Relaxed structures: Fr3RbCu4

Biaxial strain was applied to Fr3RbCu4 in the (001) plane. Positive strain is tensile. Indices refer to the conventional cell of the ordered crystal (Pmmm). On the cubic axes of the simpler crystal in which Rb and Fr aren't told apart, (001) is of the type {110}. The atoms and the rest of the lattice relaxed, so that the only stress is the imposed one.

Fr3RbCu4 (Pmmm), relaxed in vdW-DF2 (VASP):
{"group": "Pmmm", "cell": {"a": 4.484, "b": 6.361, "c": 12.665}, "sites": [["Cu", "1f", 0.5, 0.5, 0], ["Cu", "1h", 0.5, 0.5, 0.5], ["Cu", "2s", 0.5, 0, 0.2637], ["Fr", "1a", 0, 0, 0], ["Fr", "2r", 0, 0.5, 0.2537], ["Rb", "1c", 0, 0, 0.5]]}

Fr3RbCu4 (Pmmm), relaxed in r2SCAN+rVV10+SOC (our DFT code):
{"group": "Pmmm", "cell": {"a": 4.212, "b": 5.957, "c": 11.9}, "sites": [["Cu", "1f", 0.5, 0.5, 0], ["Cu", "1h", 0.5, 0.5, 0.5], ["Cu", "2s", 0.5, 0, 0.2598], ["Fr", "1a", 0, 0, 0], ["Fr", "2r", 0, 0.5, 0.252], ["Rb", "1c", 0, 0, 0.5]]}

Fr3RbCu4 (Pmmm), relaxed in r2SCAN0 (our DFT code):
{"group": "Pmmm", "cell": {"a": 4.381, "b": 6.219, "c": 12.407}, "sites": [["Cu", "1f", 0.5, 0.5, 0], ["Cu", "1h", 0.5, 0.5, 0.5], ["Cu", "2s", 0.5, 0, 0.2611], ["Fr", "1a", 0, 0, 0], ["Fr", "2r", 0, 0.5, 0.2524], ["Rb", "1c", 0, 0, 0.5]]}

Fr3RbCu4 (Pmmm), -1% biaxial strain in the (001) plane, relaxed in r2SCAN (our DFT code) (doubtful):
{"group": "Pmmm", "cell": {"a": 4.267, "b": 6.04, "c": 12.244}, "sites": [["Cu", "1f", 0.5, 0.5, 0], ["Cu", "1h", 0.5, 0.5, 0.5], ["Cu", "2s", 0.5, 0, 0.2618], ["Fr", "1a", 0, 0, 0], ["Fr", "2r", 0, 0.5, 0.2526], ["Rb", "1c", 0, 0, 0.5]]}

Fr3RbCu4 (Pmmm), -1% biaxial strain in the (001) plane, relaxed in PBEsol (our DFT code):
{"group": "Pmmm", "cell": {"a": 4.12, "b": 5.82, "c": 11.816}, "sites": [["Cu", "1f", 0.5, 0.5, 0], ["Cu", "1h", 0.5, 0.5, 0.5], ["Cu", "2s", 0.5, 0, 0.2584], ["Fr", "1a", 0, 0, 0], ["Fr", "2r", 0, 0.5, 0.2514], ["Rb", "1c", 0, 0, 0.5]]}

Fr3RbCu4 (Pmmm), -1% biaxial strain in the (001) plane, relaxed in vdW-DF2 (VASP):
{"group": "Pmmm", "cell": {"a": 4.443, "b": 6.298, "c": 12.744}, "sites": [["Cu", "1f", 0.5, 0.5, 0], ["Cu", "1h", 0.5, 0.5, 0.5], ["Cu", "2s", 0.5, 0, 0.2637], ["Fr", "1a", 0, 0, 0], ["Fr", "2r", 0, 0.5, 0.2535], ["Rb", "1c", 0, 0, 0.5]]}

Fr3RbCu4 (Pmmm), -1% biaxial strain in the (001) plane, relaxed in r2SCAN+rVV10+SOC (our DFT code):
{"group": "Pmmm", "cell": {"a": 4.17, "b": 5.897, "c": 11.963}, "sites": [["Cu", "1f", 0.5, 0.5, 0], ["Cu", "1h", 0.5, 0.5, 0.5], ["Cu", "2s", 0.5, 0, 0.26], ["Fr", "1a", 0, 0, 0], ["Fr", "2r", 0, 0.5, 0.2519], ["Rb", "1c", 0, 0, 0.5]]}

Fr3RbCu4 (Pmmm), -1% biaxial strain in the (001) plane, relaxed in r2SCAN0 (our DFT code):
{"group": "Pmmm", "cell": {"a": 4.339, "b": 6.156, "c": 12.471}, "sites": [["Cu", "1f", 0.5, 0.5, 0], ["Cu", "1h", 0.5, 0.5, 0.5], ["Cu", "2s", 0.5, 0, 0.2612], ["Fr", "1a", 0, 0, 0], ["Fr", "2r", 0, 0.5, 0.2523], ["Rb", "1c", 0, 0, 0.5]]}

Fr3RbCu4 (Pmmm), -1% biaxial strain in the (001) plane, relaxed in HSE06 (our DFT code):
{"group": "Pmmm", "cell": {"a": 4.384, "b": 6.218, "c": 12.597}, "sites": [["Cu", "1f", 0.5, 0.5, 0], ["Cu", "1h", 0.5, 0.5, 0.5], ["Cu", "2s", 0.5, 0, 0.2613], ["Fr", "1a", 0, 0, 0], ["Fr", "2r", 0, 0.5, 0.2524], ["Rb", "1c", 0, 0, 0.5]]}

Fr3RbCu4 (Pmmm), -0.5% biaxial strain in the (001) plane, relaxed in r2SCAN (our DFT code):
{"group": "Pmmm", "cell": {"a": 4.289, "b": 6.071, "c": 12.208}, "sites": [["Cu", "1f", 0.5, 0.5, 0], ["Cu", "1h", 0.5, 0.5, 0.5], ["Cu", "2s", 0.5, 0, 0.2617], ["Fr", "1a", 0, 0, 0], ["Fr", "2r", 0, 0.5, 0.2526], ["Rb", "1c", 0, 0, 0.5]]}

Fr3RbCu4 (Pmmm), -0.5% biaxial strain in the (001) plane, relaxed in PBEsol (our DFT code):
{"group": "Pmmm", "cell": {"a": 4.14, "b": 5.85, "c": 11.783}, "sites": [["Cu", "1f", 0.5, 0.5, 0], ["Cu", "1h", 0.5, 0.5, 0.5], ["Cu", "2s", 0.5, 0, 0.2584], ["Fr", "1a", 0, 0, 0], ["Fr", "2r", 0, 0.5, 0.2514], ["Rb", "1c", 0, 0, 0.5]]}

Fr3RbCu4 (Pmmm), -0.5% biaxial strain in the (001) plane, relaxed in vdW-DF2 (VASP):
{"group": "Pmmm", "cell": {"a": 4.465, "b": 6.33, "c": 12.7}, "sites": [["Cu", "1f", 0.5, 0.5, 0], ["Cu", "1h", 0.5, 0.5, 0.5], ["Cu", "2s", 0.5, 0, 0.2637], ["Fr", "1a", 0, 0, 0], ["Fr", "2r", 0, 0.5, 0.2536], ["Rb", "1c", 0, 0, 0.5]]}

Fr3RbCu4 (Pmmm), -0.5% biaxial strain in the (001) plane, relaxed in r2SCAN+rVV10+SOC (our DFT code):
{"group": "Pmmm", "cell": {"a": 4.191, "b": 5.927, "c": 11.929}, "sites": [["Cu", "1f", 0.5, 0.5, 0], ["Cu", "1h", 0.5, 0.5, 0.5], ["Cu", "2s", 0.5, 0, 0.2599], ["Fr", "1a", 0, 0, 0], ["Fr", "2r", 0, 0.5, 0.2519], ["Rb", "1c", 0, 0, 0.5]]}

Fr3RbCu4 (Pmmm), -0.5% biaxial strain in the (001) plane, relaxed in r2SCAN0 (our DFT code):
{"group": "Pmmm", "cell": {"a": 4.361, "b": 6.187, "c": 12.438}, "sites": [["Cu", "1f", 0.5, 0.5, 0], ["Cu", "1h", 0.5, 0.5, 0.5], ["Cu", "2s", 0.5, 0, 0.2612], ["Fr", "1a", 0, 0, 0], ["Fr", "2r", 0, 0.5, 0.2524], ["Rb", "1c", 0, 0, 0.5]]}

Fr3RbCu4 (Pmmm), -0.5% biaxial strain in the (001) plane, relaxed in HSE06 (our DFT code):
{"group": "Pmmm", "cell": {"a": 4.406, "b": 6.25, "c": 12.563}, "sites": [["Cu", "1f", 0.5, 0.5, 0], ["Cu", "1h", 0.5, 0.5, 0.5], ["Cu", "2s", 0.5, 0, 0.2612], ["Fr", "1a", 0, 0, 0], ["Fr", "2r", 0, 0.5, 0.2525], ["Rb", "1c", 0, 0, 0.5]]}

Fr3RbCu4 (Pmmm), +0.5% biaxial strain in the (001) plane, relaxed in r2SCAN (our DFT code):
{"group": "Pmmm", "cell": {"a": 4.332, "b": 6.132, "c": 12.141}, "sites": [["Cu", "1f", 0.5, 0.5, 0], ["Cu", "1h", 0.5, 0.5, 0.5], ["Cu", "2s", 0.5, 0, 0.2617], ["Fr", "1a", 0, 0, 0], ["Fr", "2r", 0, 0.5, 0.2527], ["Rb", "1c", 0, 0, 0.5]]}

Fr3RbCu4 (Pmmm), +0.5% biaxial strain in the (001) plane, relaxed in PBEsol (our DFT code):
{"group": "Pmmm", "cell": {"a": 4.182, "b": 5.908, "c": 11.718}, "sites": [["Cu", "1f", 0.5, 0.5, 0], ["Cu", "1h", 0.5, 0.5, 0.5], ["Cu", "2s", 0.5, 0, 0.2583], ["Fr", "1a", 0, 0, 0], ["Fr", "2r", 0, 0.5, 0.2515], ["Rb", "1c", 0, 0, 0.5]]}

Fr3RbCu4 (Pmmm), +0.5% biaxial strain in the (001) plane, relaxed in vdW-DF2 (VASP):
{"group": "Pmmm", "cell": {"a": 4.51, "b": 6.394, "c": 12.615}, "sites": [["Cu", "1f", 0.5, 0.5, 0], ["Cu", "1h", 0.5, 0.5, 0.5], ["Cu", "2s", 0.5, 0, 0.2636], ["Fr", "1a", 0, 0, 0], ["Fr", "2r", 0, 0.5, 0.2537], ["Rb", "1c", 0, 0, 0.5]]}

Fr3RbCu4 (Pmmm), +0.5% biaxial strain in the (001) plane, relaxed in r2SCAN+rVV10+SOC (our DFT code):
{"group": "Pmmm", "cell": {"a": 4.234, "b": 5.986, "c": 11.862}, "sites": [["Cu", "1f", 0.5, 0.5, 0], ["Cu", "1h", 0.5, 0.5, 0.5], ["Cu", "2s", 0.5, 0, 0.2598], ["Fr", "1a", 0, 0, 0], ["Fr", "2r", 0, 0.5, 0.252], ["Rb", "1c", 0, 0, 0.5]]}

Fr3RbCu4 (Pmmm), +0.5% biaxial strain in the (001) plane, relaxed in r2SCAN0 (our DFT code):
{"group": "Pmmm", "cell": {"a": 4.405, "b": 6.25, "c": 12.374}, "sites": [["Cu", "1f", 0.5, 0.5, 0], ["Cu", "1h", 0.5, 0.5, 0.5], ["Cu", "2s", 0.5, 0, 0.2611], ["Fr", "1a", 0, 0, 0], ["Fr", "2r", 0, 0.5, 0.2525], ["Rb", "1c", 0, 0, 0.5]]}

Fr3RbCu4 (Pmmm), +0.5% biaxial strain in the (001) plane, relaxed in HSE06 (our DFT code):
{"group": "Pmmm", "cell": {"a": 4.451, "b": 6.312, "c": 12.498}, "sites": [["Cu", "1f", 0.5, 0.5, 0], ["Cu", "1h", 0.5, 0.5, 0.5], ["Cu", "2s", 0.5, 0, 0.2611], ["Fr", "1a", 0, 0, 0], ["Fr", "2r", 0, 0.5, 0.2526], ["Rb", "1c", 0, 0, 0.5]]}

Fr3RbCu4 (Pmmm), +1% biaxial strain in the (001) plane, relaxed in r2SCAN (our DFT code):
{"group": "Pmmm", "cell": {"a": 4.353, "b": 6.162, "c": 12.106}, "sites": [["Cu", "1f", 0.5, 0.5, 0], ["Cu", "1h", 0.5, 0.5, 0.5], ["Cu", "2s", 0.5, 0, 0.2616], ["Fr", "1a", 0, 0, 0], ["Fr", "2r", 0, 0.5, 0.2527], ["Rb", "1c", 0, 0, 0.5]]}

Fr3RbCu4 (Pmmm), +1% biaxial strain in the (001) plane, relaxed in PBEsol (our DFT code):
{"group": "Pmmm", "cell": {"a": 4.203, "b": 5.938, "c": 11.685}, "sites": [["Cu", "1f", 0.5, 0.5, 0], ["Cu", "1h", 0.5, 0.5, 0.5], ["Cu", "2s", 0.5, 0, 0.2583], ["Fr", "1a", 0, 0, 0], ["Fr", "2r", 0, 0.5, 0.2516], ["Rb", "1c", 0, 0, 0.5]]}

Fr3RbCu4 (Pmmm), +1% biaxial strain in the (001) plane, relaxed in vdW-DF2 (VASP):
{"group": "Pmmm", "cell": {"a": 4.533, "b": 6.425, "c": 12.57}, "sites": [["Cu", "1f", 0.5, 0.5, 0], ["Cu", "1h", 0.5, 0.5, 0.5], ["Cu", "2s", 0.5, 0, 0.2635], ["Fr", "1a", 0, 0, 0], ["Fr", "2r", 0, 0.5, 0.2537], ["Rb", "1c", 0, 0, 0.5]]}

Fr3RbCu4 (Pmmm), +1% biaxial strain in the (001) plane, relaxed in r2SCAN+rVV10+SOC (our DFT code):
{"group": "Pmmm", "cell": {"a": 4.255, "b": 6.016, "c": 11.828}, "sites": [["Cu", "1f", 0.5, 0.5, 0], ["Cu", "1h", 0.5, 0.5, 0.5], ["Cu", "2s", 0.5, 0, 0.2597], ["Fr", "1a", 0, 0, 0], ["Fr", "2r", 0, 0.5, 0.252], ["Rb", "1c", 0, 0, 0.5]]}

Fr3RbCu4 (Pmmm), +1% biaxial strain in the (001) plane, relaxed in r2SCAN0 (our DFT code):
{"group": "Pmmm", "cell": {"a": 4.427, "b": 6.281, "c": 12.341}, "sites": [["Cu", "1f", 0.5, 0.5, 0], ["Cu", "1h", 0.5, 0.5, 0.5], ["Cu", "2s", 0.5, 0, 0.2611], ["Fr", "1a", 0, 0, 0], ["Fr", "2r", 0, 0.5, 0.2525], ["Rb", "1c", 0, 0, 0.5]]}

Fr3RbCu4 (Pmmm), +1% biaxial strain in the (001) plane, relaxed in HSE06 (our DFT code):
{"group": "Pmmm", "cell": {"a": 4.473, "b": 6.344, "c": 12.465}, "sites": [["Cu", "1f", 0.5, 0.5, 0], ["Cu", "1h", 0.5, 0.5, 0.5], ["Cu", "2s", 0.5, 0, 0.2611], ["Fr", "1a", 0, 0, 0], ["Fr", "2r", 0, 0.5, 0.2526], ["Rb", "1c", 0, 0, 0.5]]}

Fr3RbCu4 (Pmmm), +1% biaxial strain in the (001) plane, other dimensions held, relaxed in r2SCAN (our DFT code):
{"group": "Pmmm", "cell": {"a": 4.353, "b": 6.162, "c": 12.171}, "sites": [["Cu", "1f", 0.5, 0.5, 0], ["Cu", "1h", 0.5, 0.5, 0.5], ["Cu", "2s", 0.5, 0, 0.2616], ["Fr", "1a", 0, 0, 0], ["Fr", "2r", 0, 0.5, 0.2527], ["Rb", "1c", 0, 0, 0.5]]}

Fr3RbCu4 (Pmmm), +1% biaxial strain in the (001) plane, other dimensions held, relaxed in PBEsol (our DFT code):
{"group": "Pmmm", "cell": {"a": 4.203, "b": 5.938, "c": 11.741}, "sites": [["Cu", "1f", 0.5, 0.5, 0], ["Cu", "1h", 0.5, 0.5, 0.5], ["Cu", "2s", 0.5, 0, 0.2584], ["Fr", "1a", 0, 0, 0], ["Fr", "2r", 0, 0.5, 0.2516], ["Rb", "1c", 0, 0, 0.5]]}

Fr3RbCu4 (Pmmm), +1% biaxial strain in the (001) plane, other dimensions held, relaxed in vdW-DF2 (VASP):
{"group": "Pmmm", "cell": {"a": 4.533, "b": 6.425, "c": 12.662}, "sites": [["Cu", "1f", 0.5, 0.5, 0], ["Cu", "1h", 0.5, 0.5, 0.5], ["Cu", "2s", 0.5, 0, 0.2637], ["Fr", "1a", 0, 0, 0], ["Fr", "2r", 0, 0.5, 0.2538], ["Rb", "1c", 0, 0, 0.5]]}

Fr3RbCu4 (Pmmm), +1% biaxial strain in the (001) plane, other dimensions held, relaxed in r2SCAN+rVV10+SOC (our DFT code):
{"group": "Pmmm", "cell": {"a": 4.255, "b": 6.016, "c": 11.9}, "sites": [["Cu", "1f", 0.5, 0.5, 0], ["Cu", "1h", 0.5, 0.5, 0.5], ["Cu", "2s", 0.5, 0, 0.2598], ["Fr", "1a", 0, 0, 0], ["Fr", "2r", 0, 0.5, 0.252], ["Rb", "1c", 0, 0, 0.5]]}

Fr3RbCu4 (Pmmm), +1% biaxial strain in the (001) plane, other dimensions held, relaxed in r2SCAN0 (our DFT code):
{"group": "Pmmm", "cell": {"a": 4.427, "b": 6.281, "c": 12.402}, "sites": [["Cu", "1f", 0.5, 0.5, 0], ["Cu", "1h", 0.5, 0.5, 0.5], ["Cu", "2s", 0.5, 0, 0.2611], ["Fr", "1a", 0, 0, 0], ["Fr", "2r", 0, 0.5, 0.2525], ["Rb", "1c", 0, 0, 0.5]]}

Fr3RbCu4 (Pmmm), +1% biaxial strain in the (001) plane, other dimensions held, relaxed in HSE06 (our DFT code):
{"group": "Pmmm", "cell": {"a": 4.473, "b": 6.344, "c": 12.528}, "sites": [["Cu", "1f", 0.5, 0.5, 0], ["Cu", "1h", 0.5, 0.5, 0.5], ["Cu", "2s", 0.5, 0, 0.2611], ["Fr", "1a", 0, 0, 0], ["Fr", "2r", 0, 0.5, 0.2526], ["Rb", "1c", 0, 0, 0.5]]}
